Relaxed structures from a DFT study of Cr on Mo's site beside a vacancy of S in free-standing monolayer 2H-MoS2

They can include metastable forms and reference structures, such as a clean host or a free molecule. Learned potentials proposed many of the starting structures, and made any amorphous part.

A slab (CrMo35S71, charge -2, net moment 2 μB), relaxed in rev-vdW-DF2:
107
Lattice="19.0201 0 0 -9.5101 16.4719 0 0 0 19" pbc="T T F"
S 0 1.724 7.911
S 3.186 1.836 7.889
S 15.834 1.836 7.889
S -1.588 4.559 7.901
S 1.588 4.56 7.9
S 0 7.322 7.942
S -6.335 12.814 7.945
S 6.335 12.814 7.945
S 9.51 12.818 7.942
S -7.939 15.562 7.893
S -4.743 15.551 7.929
S 4.743 15.552 7.929
S 7.941 15.563 7.894
S 6.345 1.833 7.954
S 9.51 1.832 7.971
S 12.675 1.834 7.954
S 4.758 4.578 7.955
S 7.926 4.578 7.977
S 11.094 4.578 7.977
S 14.262 4.579 7.955
S -3.17 7.315 7.958
S 3.17 7.315 7.958
S 6.34 7.324 7.976
S 9.51 7.325 7.983
S 12.68 7.324 7.976
S -4.754 10.065 7.97
S -1.585 10.065 7.961
S 1.585 10.065 7.961
S 4.754 10.065 7.97
S 7.924 10.072 7.972
S 11.096 10.072 7.973
S -3.164 12.807 7.958
S 0 12.808 7.962
S 3.165 12.807 7.958
S -1.58 15.554 7.959
S 1.58 15.554 7.959
Cr 9.511 16.413 9.35
Mo -1.559 2.709 9.409
Mo 1.559 2.71 9.408
Mo 3.168 0.025 9.462
Mo 15.851 0.026 9.462
Mo 4.741 2.741 9.503
Mo 7.92 2.742 9.536
Mo 11.1 2.742 9.537
Mo 14.279 2.741 9.504
Mo -3.151 5.47 9.508
Mo 0 5.463 9.479
Mo 3.151 5.47 9.507
Mo 6.333 5.49 9.536
Mo 9.51 5.492 9.547
Mo 12.687 5.49 9.537
Mo -4.747 8.232 9.536
Mo -1.58 8.229 9.52
Mo 1.58 8.229 9.52
Mo 4.747 8.232 9.536
Mo 7.922 8.244 9.545
Mo 11.098 8.244 9.545
Mo -6.338 10.995 9.531
Mo -3.166 10.981 9.531
Mo 0 10.978 9.529
Mo 3.167 10.981 9.531
Mo 6.338 10.995 9.531
Mo 9.51 11 9.529
Mo -4.754 13.733 9.513
Mo -1.584 13.725 9.527
Mo 1.584 13.725 9.527
Mo 4.754 13.733 9.513
Mo -7.925 13.756 9.488
Mo 7.926 13.756 9.489
Mo -3.174 16.469 9.515
Mo 0 16.469 9.531
Mo 3.174 16.469 9.515
S 3.082 1.828 11.039
S 15.938 1.828 11.04
S -1.53 4.479 11.04
S 1.531 4.479 11.04
S -8.02 15.681 10.963
S 8.021 15.682 10.963
S 6.313 1.823 11.087
S 9.51 1.825 11.101
S 12.707 1.823 11.087
S 4.727 4.559 11.082
S 7.916 4.571 11.106
S 11.104 4.571 11.107
S 14.292 4.559 11.082
S -3.15 7.294 11.09
S 0 7.281 11.068
S 3.15 7.294 11.089
S 6.33 7.32 11.106
S 9.51 7.328 11.111
S 12.69 7.321 11.106
S -4.753 10.071 11.099
S -1.582 10.056 11.094
S 1.583 10.056 11.094
S 4.753 10.071 11.099
S 7.925 10.089 11.101
S 11.095 10.089 11.101
S -3.176 12.818 11.091
S 0 12.81 11.095
S 3.176 12.818 11.091
S -6.356 12.851 11.08
S 6.356 12.852 11.081
S 9.51 12.864 11.069
S -4.788 15.574 11.062
S -1.595 15.557 11.092
S 1.595 15.557 11.092
S 4.788 15.574 11.062
